Relaxed structures: F-43m TbNiSb(110) on I-42d CuInSe2(101)

4 cells of TbNiSb(110) on 3 of CuInSe2(101), with [1-11] along [1-3-1]; the film is strained by +2.7% and −2.8% in the plane and +0.6% along its normal. The learned potential PET-MAD placed the film on the substrate, for up to three pairs of terminations. DFT then relaxed up to 6 Å on each side of the interface, with the rest of the substrate held and the rest of the film rigid, and the same atoms of each slab alone.

The interface (30 Cu, 30 In, 40 Ni, 40 Sb, 60 Se and 40 Tb atoms), relaxed in r2SCAN+rVV10:
240
Lattice="8.6791 6.4874 0 -8.6791 6.4874 0 0 0 60.48" pbc="T T F"
Se 1.609 2.059 6.706
Se -1.284 8.546 6.706
Se 4.502 8.546 6.706
Cu 0.001 0.68 7.479
Cu -2.892 7.167 7.479
Cu 2.894 7.167 7.479
Cu 0.295 3.376 8.074
Cu -2.598 9.863 8.074
Cu 3.188 9.863 8.074
Se -4.482 5.729 8.253
Se 1.304 5.729 8.253
Se 7.09 5.729 8.253
In -5.903 7.874 8.898
In -0.117 7.874 8.898
In 5.669 7.874 8.898
Se -1.355 3.284 9.712
Se -4.248 9.772 9.712
Se 1.538 9.772 9.712
In -2.915 5.309 10.301
In 2.871 5.309 10.301
In -0.022 11.796 10.301
Se -7.224 7.289 11.103
Se -1.438 7.289 11.103
Se 4.348 7.289 11.103
Cu 0 2.654 11.596
Cu -2.893 9.141 11.596
Cu 2.893 9.141 11.596
Se -4.514 4.598 12.243
Se 1.272 4.598 12.243
Se -1.621 11.085 12.243
Cu -5.786 6.542 12.89
Cu 0 6.542 12.89
Cu 5.786 6.542 12.89
Se -1.446 1.922 13.381
Se -4.34 8.409 13.381
Se 1.446 8.409 13.381
In -2.893 3.944 14.185
In 2.893 3.944 14.185
In 0 10.431 14.185
Se -7.058 5.888 14.832
Se -1.272 5.888 14.832
Se 4.514 5.888 14.832
In 0 1.345 15.48
In -2.893 7.833 15.48
In 2.893 7.833 15.48
Se -4.34 3.368 16.284
Se 1.446 3.368 16.284
Se -1.446 9.855 16.284
Cu -5.786 5.234 16.774
Cu 0 5.234 16.774
Cu 5.786 5.234 16.774
Se -4.514 7.178 17.422
Se 1.272 7.178 17.422
Se 7.058 7.178 17.422
Cu -2.893 2.635 18.069
Cu 2.893 2.635 18.069
Cu 0 9.123 18.069
Se -1.447 4.502 18.56
Se 4.34 4.502 18.56
Se 1.446 10.989 18.56
In 0 0.037 19.364
In -2.893 6.524 19.364
In 2.893 6.524 19.364
Se 1.621 1.981 20.011
Se -1.272 8.469 20.011
Se 4.514 8.469 20.011
In 0 3.926 20.659
In -2.893 10.413 20.659
In 2.893 10.413 20.659
Se -4.34 5.948 21.462
Se 1.447 5.948 21.462
Se 7.233 5.948 21.462
Cu -5.786 7.814 21.953
Cu 0 7.814 21.953
Cu 5.786 7.814 21.953
Se -1.621 3.271 22.601
Se 4.165 3.271 22.601
Se 1.272 9.759 22.601
Cu -2.893 5.216 23.248
Cu 2.893 5.216 23.248
Cu 0 11.703 23.248
Se -7.233 7.082 23.739
Se -1.446 7.082 23.739
Se 4.339 7.082 23.739
In 0 2.617 24.543
In -2.893 9.104 24.543
In 2.893 9.104 24.543
Se -4.165 4.561 25.19
Se 1.621 4.561 25.19
Se -1.272 11.049 25.19
In -5.786 6.506 25.837
In 0 6.506 25.837
In 5.786 6.506 25.837
Se -1.455 2.039 26.663
Se -4.231 8.429 26.68
Se 1.453 8.522 26.654
Cu 2.979 3.805 27.028
Cu -2.875 3.92 27.131
Cu -0.034 10.364 27.179
Se 4.149 5.808 27.716
Se -7.523 5.922 27.737
Se -1.549 5.832 27.805
Cu 2.936 7.769 28.415
Cu -0.214 1.286 28.631
Cu -2.877 7.714 28.596
Se 1.563 2.983 28.779
Se 4.302 9.709 28.863
Se -1.411 9.586 29.013
In 0.528 5.339 29.329
In 6.053 5.388 29.456
In -5.886 5.184 29.604
Se 1.823 7.264 30.535
Se -4.075 6.868 30.591
Se 7.02 7.506 30.572
In 3.004 2.456 30.917
In -3.276 3.321 31.293
In -0.088 8.944 31.283
Se 4.376 4.748 31.422
Se 0.73 11.663 31.399
Se -0.523 4.435 31.476
Tb 2.386 5.748 33.206
Tb 6.887 5.733 33.153
Tb -5.982 5.628 33.334
Tb -2.005 5.733 33.335
Ni 0.394 10.354 33.442
Sb -1.883 8.926 33.543
Ni 4.69 3.962 33.629
Sb 2.576 8.892 33.624
Sb 2.451 2.508 33.666
Ni -3.965 3.85 33.66
Ni 0.259 3.906 33.655
Sb -1.826 2.389 33.868
Sb 4.675 5.523 35.649
Sb 0.333 12.005 35.622
Sb -3.991 5.512 35.746
Sb 0.309 5.536 35.667
Ni -6.157 7.083 35.686
Ni -1.833 7.133 35.746
Ni 2.476 7.087 35.694
Ni 6.848 7.066 35.73
Tb 0.344 8.783 35.746
Tb -3.997 8.775 35.783
Tb 0.357 2.248 35.857
Tb 4.639 8.698 35.887
Tb 2.503 5.528 37.95
Sb -1.835 2.26 38.04
Sb 2.521 2.271 38.025
Ni -4.01 3.908 38.033
Ni 0.336 3.888 38.031
Ni 4.671 3.878 38.006
Tb -6.195 5.531 37.958
Tb -1.82 5.535 37.977
Tb 6.843 5.506 37.962
Sb -1.828 8.754 38.002
Sb 2.477 8.758 38.029
Ni 0.335 10.365 37.994
Tb 0.333 2.28 40.235
Sb -4.006 5.505 40.235
Sb 0.333 5.505 40.235
Sb 4.673 5.505 40.235
Ni -6.176 7.122 40.236
Ni -1.837 7.122 40.236
Ni 2.503 7.122 40.236
Ni 6.842 7.122 40.236
Tb -4.006 8.767 40.235
Tb 0.333 8.767 40.235
Tb 4.673 8.767 40.235
Sb 0.333 11.992 40.235
Sb -1.836 2.261 42.482
Sb 2.503 2.261 42.482
Ni -4.006 3.878 42.482
Ni 0.333 3.878 42.482
Ni 4.673 3.878 42.482
Tb -6.176 5.523 42.482
Tb -1.837 5.523 42.482
Tb 2.503 5.523 42.482
Tb 6.843 5.523 42.482
Sb -1.837 8.748 42.482
Sb 2.503 8.748 42.482
Ni 0.333 10.365 42.482
Tb 0.333 2.28 44.729
Sb -4.006 5.505 44.729
Sb 0.333 5.505 44.729
Sb 4.673 5.505 44.729
Ni -6.176 7.122 44.729
Ni -1.837 7.122 44.729
Ni 2.503 7.122 44.729
Ni 6.842 7.122 44.729
Tb -4.006 8.767 44.729
Tb 0.333 8.767 44.729
Tb 4.673 8.767 44.729
Sb 0.333 11.992 44.729
Sb -1.836 2.261 46.976
Sb 2.503 2.261 46.976
Ni -4.006 3.878 46.976
Ni 0.333 3.878 46.976
Ni 4.673 3.878 46.976
Tb -6.176 5.523 46.976
Tb -1.837 5.523 46.976
Tb 2.503 5.523 46.976
Tb 6.843 5.523 46.976
Sb -1.837 8.748 46.976
Sb 2.503 8.748 46.976
Ni 0.333 10.365 46.976
Tb 0.333 2.28 49.223
Sb -4.006 5.505 49.222
Sb 0.333 5.505 49.222
Sb 4.673 5.505 49.222
Ni -6.176 7.122 49.223
Ni -1.837 7.122 49.223
Ni 2.503 7.122 49.223
Ni 6.842 7.122 49.223
Tb -4.006 8.767 49.223
Tb 0.333 8.767 49.223
Tb 4.673 8.767 49.223
Sb 0.333 11.992 49.222
Sb -1.839 2.283 51.483
Sb 2.501 2.283 51.483
Ni -4.007 3.854 51.475
Ni 0.333 3.854 51.475
Ni 4.673 3.854 51.475
Tb -6.176 5.514 51.463
Tb -1.836 5.514 51.463
Tb 2.503 5.514 51.463
Tb 6.843 5.514 51.463
Sb -1.838 8.77 51.483
Sb 2.501 8.77 51.483
Ni 0.333 10.342 51.475
Ni -6.179 7.099 53.504
Ni -1.84 7.099 53.504
Ni 2.5 7.099 53.504
Ni 6.839 7.099 53.504
Tb 0.33 2.326 53.732
Tb -4.009 8.814 53.732
Tb 0.33 8.814 53.732
Tb 4.67 8.814 53.732
Sb -4.007 5.592 53.787
Sb 0.333 5.592 53.787
Sb 4.672 5.592 53.787
Sb 0.333 12.08 53.787

The strained slab of F-43m TbNiSb(110) alone (40 Ni, 40 Sb and 40 Tb atoms), relaxed in r2SCAN+rVV10:
120
Lattice="8.6791 6.4874 0 -8.6791 6.4874 0 0 0 33.6" pbc="T T F"
Sb -1.827 2.388 6.625
Sb 2.513 2.388 6.625
Sb -1.827 8.875 6.625
Sb 2.513 8.875 6.625
Tb -6.166 5.599 6.695
Tb -1.827 5.598 6.695
Tb 2.513 5.598 6.695
Tb 6.852 5.598 6.695
Ni -3.997 3.93 6.944
Ni 0.343 3.93 6.944
Ni 4.683 3.93 6.944
Ni 0.343 10.418 6.944
Tb 0.343 2.316 8.936
Sb -3.996 5.578 8.923
Sb 0.343 5.578 8.923
Sb 4.683 5.578 8.923
Ni -6.166 7.097 8.922
Ni -1.827 7.097 8.922
Ni 2.513 7.097 8.922
Ni 6.852 7.097 8.922
Tb -3.996 8.803 8.936
Tb 0.343 8.803 8.936
Tb 4.683 8.803 8.936
Sb 0.343 12.065 8.923
Sb -1.827 2.308 11.185
Sb 2.513 2.308 11.185
Ni -3.996 3.931 11.197
Ni 0.343 3.931 11.197
Ni 4.683 3.931 11.197
Tb -6.166 5.561 11.176
Tb -1.827 5.561 11.176
Tb 2.513 5.561 11.176
Tb 6.852 5.561 11.176
Sb -1.827 8.795 11.185
Sb 2.513 8.795 11.185
Ni 0.343 10.418 11.197
Tb 0.343 2.325 13.422
Sb -3.996 5.551 13.422
Sb 0.343 5.551 13.422
Sb 4.683 5.551 13.422
Ni -6.166 7.168 13.422
Ni -1.827 7.168 13.422
Ni 2.513 7.168 13.422
Ni 6.852 7.168 13.422
Tb -3.996 8.813 13.422
Tb 0.343 8.813 13.422
Tb 4.683 8.813 13.422
Sb 0.343 12.038 13.422
Sb -1.826 2.307 15.669
Sb 2.513 2.307 15.669
Ni -3.996 3.924 15.669
Ni 0.343 3.924 15.669
Ni 4.683 3.924 15.669
Tb -6.166 5.569 15.669
Tb -1.827 5.569 15.669
Tb 2.513 5.569 15.669
Tb 6.853 5.569 15.669
Sb -1.826 8.794 15.669
Sb 2.513 8.794 15.669
Ni 0.343 10.411 15.669
Tb 0.343 2.325 17.916
Sb -3.996 5.551 17.915
Sb 0.343 5.551 17.915
Sb 4.683 5.551 17.915
Ni -6.166 7.168 17.916
Ni -1.827 7.168 17.916
Ni 2.513 7.168 17.916
Ni 6.852 7.168 17.916
Tb -3.996 8.813 17.916
Tb 0.343 8.813 17.916
Tb 4.683 8.813 17.916
Sb 0.343 12.038 17.915
Sb -1.826 2.307 20.162
Sb 2.513 2.307 20.162
Ni -3.996 3.924 20.163
Ni 0.343 3.924 20.163
Ni 4.683 3.924 20.163
Tb -6.166 5.569 20.163
Tb -1.827 5.569 20.163
Tb 2.513 5.569 20.163
Tb 6.853 5.569 20.163
Sb -1.826 8.794 20.162
Sb 2.513 8.794 20.162
Ni 0.343 10.411 20.163
Tb 0.343 2.325 22.409
Sb -3.996 5.551 22.409
Sb 0.343 5.551 22.409
Sb 4.683 5.551 22.409
Ni -6.166 7.168 22.409
Ni -1.827 7.168 22.409
Ni 2.513 7.168 22.409
Ni 6.852 7.168 22.409
Tb -3.996 8.813 22.409
Tb 0.343 8.813 22.409
Tb 4.683 8.813 22.409
Sb 0.343 12.038 22.409
Tb -6.166 5.56 24.65
Tb -1.826 5.559 24.65
Tb 2.513 5.56 24.65
Tb 6.853 5.559 24.65
Sb -1.828 2.329 24.669
Sb 2.511 2.329 24.669
Ni -3.997 3.9 24.662
Ni 0.343 3.9 24.662
Ni 4.682 3.9 24.662
Sb -1.828 8.816 24.669
Sb 2.511 8.816 24.669
Ni 0.343 10.387 24.662
Ni -6.169 7.145 26.691
Ni -1.83 7.145 26.691
Ni 2.51 7.145 26.691
Ni 6.849 7.145 26.691
Tb 0.34 2.372 26.918
Tb -3.999 8.86 26.918
Tb 0.34 8.86 26.918
Tb 4.68 8.86 26.918
Sb -3.997 5.638 26.973
Sb 0.343 5.638 26.973
Sb 4.682 5.638 26.973
Sb 0.343 12.126 26.973

The interface (30 Cu, 30 In, 40 Ni, 40 Sb, 60 Se and 40 Tb atoms), relaxed in r2SCAN+rVV10:
240
Lattice="8.6791 6.4874 0 -8.6791 6.4874 0 0 0 60.48" pbc="T T F"
Se -4.401 5.8 6.872
Se 1.385 5.8 6.872
Se 7.171 5.8 6.872
Se -1.185 3.359 8.04
Se -4.078 9.846 8.04
Se 1.708 9.846 8.04
In -5.349 7.661 8.248
In 0.437 7.661 8.248
In 6.223 7.661 8.248
In -2.87 5.156 8.815
In 2.916 5.156 8.815
In 0.023 11.643 8.815
Se -7.359 7.267 9.775
Se -1.573 7.267 9.775
Se 4.214 7.267 9.775
Cu -0.144 2.715 10.097
Cu -3.037 9.202 10.097
Cu 2.749 9.202 10.097
Se -4.494 4.567 10.81
Se 1.292 4.567 10.81
Se -1.601 11.055 10.81
Cu -5.768 6.517 11.439
Cu 0.018 6.517 11.439
Cu 5.804 6.517 11.439
Se -1.458 1.921 11.966
Se -4.351 8.408 11.966
Se 1.434 8.408 11.966
In -2.893 3.944 12.761
In 2.893 3.944 12.761
In 0 10.431 12.761
Se -7.058 5.888 13.408
Se -1.272 5.888 13.408
Se 4.514 5.888 13.408
In 0 1.345 14.056
In -2.893 7.833 14.056
In 2.893 7.833 14.056
Se -4.34 3.368 14.86
Se 1.446 3.368 14.86
Se -1.446 9.855 14.86
Cu -5.786 5.234 15.35
Cu 0 5.234 15.35
Cu 5.786 5.234 15.35
Se -4.514 7.178 15.998
Se 1.272 7.178 15.998
Se 7.058 7.178 15.998
Cu -2.893 2.635 16.645
Cu 2.893 2.635 16.645
Cu 0 9.123 16.645
Se -1.447 4.502 17.136
Se 4.34 4.502 17.136
Se 1.446 10.989 17.136
In 0 0.037 17.94
In -2.893 6.524 17.94
In 2.893 6.524 17.94
Se 1.621 1.981 18.587
Se -1.272 8.469 18.587
Se 4.514 8.469 18.587
In 0 3.926 19.235
In -2.893 10.413 19.235
In 2.893 10.413 19.235
Se -4.34 5.948 20.038
Se 1.447 5.948 20.038
Se 7.233 5.948 20.038
Cu -5.786 7.814 20.529
Cu 0 7.814 20.529
Cu 5.786 7.814 20.529
Se -1.621 3.271 21.177
Se 4.165 3.271 21.177
Se 1.272 9.759 21.177
Cu -2.893 5.216 21.824
Cu 2.893 5.216 21.824
Cu 0 11.703 21.824
Se -7.233 7.082 22.315
Se -1.446 7.082 22.315
Se 4.339 7.082 22.315
In 0 2.617 23.119
In -2.893 9.104 23.119
In 2.893 9.104 23.119
Se -4.165 4.561 23.766
Se 1.621 4.561 23.766
Se -1.272 11.049 23.766
In -5.786 6.506 24.413
In 0 6.506 24.413
In 5.786 6.506 24.413
Se -1.446 2.041 25.217
Se -4.339 8.528 25.217
Se 1.447 8.528 25.217
Cu -2.893 3.907 25.708
Cu 2.893 3.907 25.708
Cu 0 10.395 25.708
Se -7.407 5.852 26.356
Se -1.621 5.852 26.356
Se 4.165 5.851 26.356
Cu -2.84 7.795 26.916
Cu 2.91 7.803 27.013
Cu 0.049 1.387 27.089
Se -1.498 9.697 27.409
Se 4.366 9.659 27.478
Se 1.587 3.093 27.79
In 0.152 5.165 28.176
In -5.683 5.264 28.197
In 5.707 5.177 28.333
Se -4.308 7.373 28.761
Se 1.746 7.102 29.022
Se 7.322 7.114 29.038
In 0.274 9.212 29.207
In -2.76 2.829 29.589
Se -1.728 5.257 29.982
Se 1.368 11.381 30.198
Se 4.235 4.62 30.42
In 2.883 2.199 30.493
Cu -3.614 6.619 30.899
Cu 2.833 6.511 31.185
Cu 8.287 6.516 31.293
Se 3.788 9.014 31.378
Cu -2.205 11.223 31.417
Se -1.078 9.008 31.465
Se -0.684 2.653 31.686
Cu -5.285 4.938 31.939
Cu -0.772 5.126 32.23
Ni -5.208 7.299 32.74
Tb 1.342 9.363 33.044
Tb -3.216 9.259 33.219
Sb 1.366 6.089 33.321
Tb -2.933 2.826 33.357
Tb 1.441 2.793 33.371
Sb -7.366 6.043 33.424
Sb -3.015 6.041 33.358
Sb 5.755 6.099 33.449
Ni -0.854 7.535 33.409
Ni 3.549 7.586 33.37
Ni -0.776 1.094 33.502
Tb -5.186 6.049 35.541
Sb -0.834 9.199 35.492
Sb 3.474 9.236 35.533
Ni 1.347 10.781 35.532
Sb -0.796 2.72 35.636
Ni -3.037 4.347 35.635
Ni 5.688 4.326 35.564
Ni 1.364 4.351 35.637
Tb -0.825 5.963 35.573
Tb 3.519 6.024 35.585
Sb 3.529 2.826 35.679
Tb 7.877 5.946 35.669
Tb -3.012 2.757 37.824
Sb -7.312 5.977 37.847
Sb -3.003 5.986 37.822
Sb 1.343 5.992 37.838
Sb 5.68 5.988 37.849
Ni -5.155 7.601 37.834
Ni -0.821 7.584 37.809
Ni 3.506 7.604 37.839
Tb -2.96 9.239 37.83
Tb 1.332 9.237 37.804
Ni -0.823 1.12 37.86
Tb 1.347 2.757 37.86
Sb -0.823 2.74 40.075
Sb 3.516 2.74 40.075
Ni -2.993 4.357 40.076
Ni 1.346 4.357 40.076
Ni 5.686 4.357 40.076
Tb -5.163 6.002 40.076
Tb -0.823 6.002 40.076
Tb 3.517 6.002 40.076
Tb 7.856 6.002 40.076
Sb -0.823 9.227 40.075
Sb 3.516 9.227 40.075
Ni 1.346 10.844 40.076
Ni -0.823 1.113 42.323
Tb -2.993 2.758 42.323
Tb 1.347 2.758 42.323
Sb -7.332 5.984 42.322
Sb -2.993 5.984 42.322
Sb 1.347 5.984 42.322
Sb 5.686 5.984 42.322
Ni -5.163 7.601 42.323
Ni -0.823 7.601 42.323
Ni 3.516 7.601 42.323
Tb -2.993 9.246 42.323
Tb 1.347 9.246 42.323
Sb -0.823 2.74 44.569
Sb 3.516 2.74 44.569
Ni -2.993 4.357 44.57
Ni 1.346 4.357 44.57
Ni 5.686 4.357 44.57
Tb -5.163 6.002 44.569
Tb -0.823 6.002 44.569
Tb 3.517 6.002 44.569
Tb 7.856 6.002 44.569
Sb -0.823 9.227 44.569
Sb 3.516 9.227 44.569
Ni 1.346 10.844 44.57
Ni -0.823 1.113 46.816
Tb -2.993 2.758 46.816
Tb 1.347 2.758 46.816
Sb -7.332 5.984 46.816
Sb -2.993 5.984 46.816
Sb 1.347 5.984 46.816
Sb 5.686 5.984 46.816
Ni -5.163 7.601 46.816
Ni -0.823 7.601 46.816
Ni 3.516 7.601 46.816
Tb -2.993 9.246 46.816
Tb 1.347 9.246 46.816
Sb -0.823 2.74 49.063
Sb 3.516 2.74 49.063
Ni -2.993 4.357 49.063
Ni 1.346 4.357 49.063
Ni 5.686 4.357 49.063
Tb -5.163 6.002 49.063
Tb -0.823 6.002 49.063
Tb 3.517 6.002 49.063
Tb 7.856 6.002 49.063
Sb -0.823 9.227 49.063
Sb 3.516 9.227 49.063
Ni 1.346 10.844 49.063
Ni -0.823 1.089 51.316
Tb -2.993 2.749 51.303
Tb 1.347 2.749 51.303
Sb -7.334 6.005 51.323
Sb -2.995 6.005 51.323
Sb 1.345 6.005 51.323
Sb 5.684 6.005 51.323
Ni -5.163 7.577 51.316
Ni -0.823 7.577 51.316
Ni 3.516 7.577 51.316
Tb -2.993 9.236 51.303
Tb 1.347 9.236 51.303
Ni -2.996 4.335 53.345
Ni 1.343 4.335 53.345
Ni 5.683 4.335 53.345
Ni 1.343 10.822 53.345
Sb -0.824 2.828 53.627
Sb 3.516 2.828 53.627
Tb -5.165 6.049 53.572
Tb -0.826 6.049 53.572
Tb 3.514 6.049 53.572
Tb 7.853 6.049 53.572
Sb -0.824 9.315 53.627
Sb 3.516 9.315 53.627
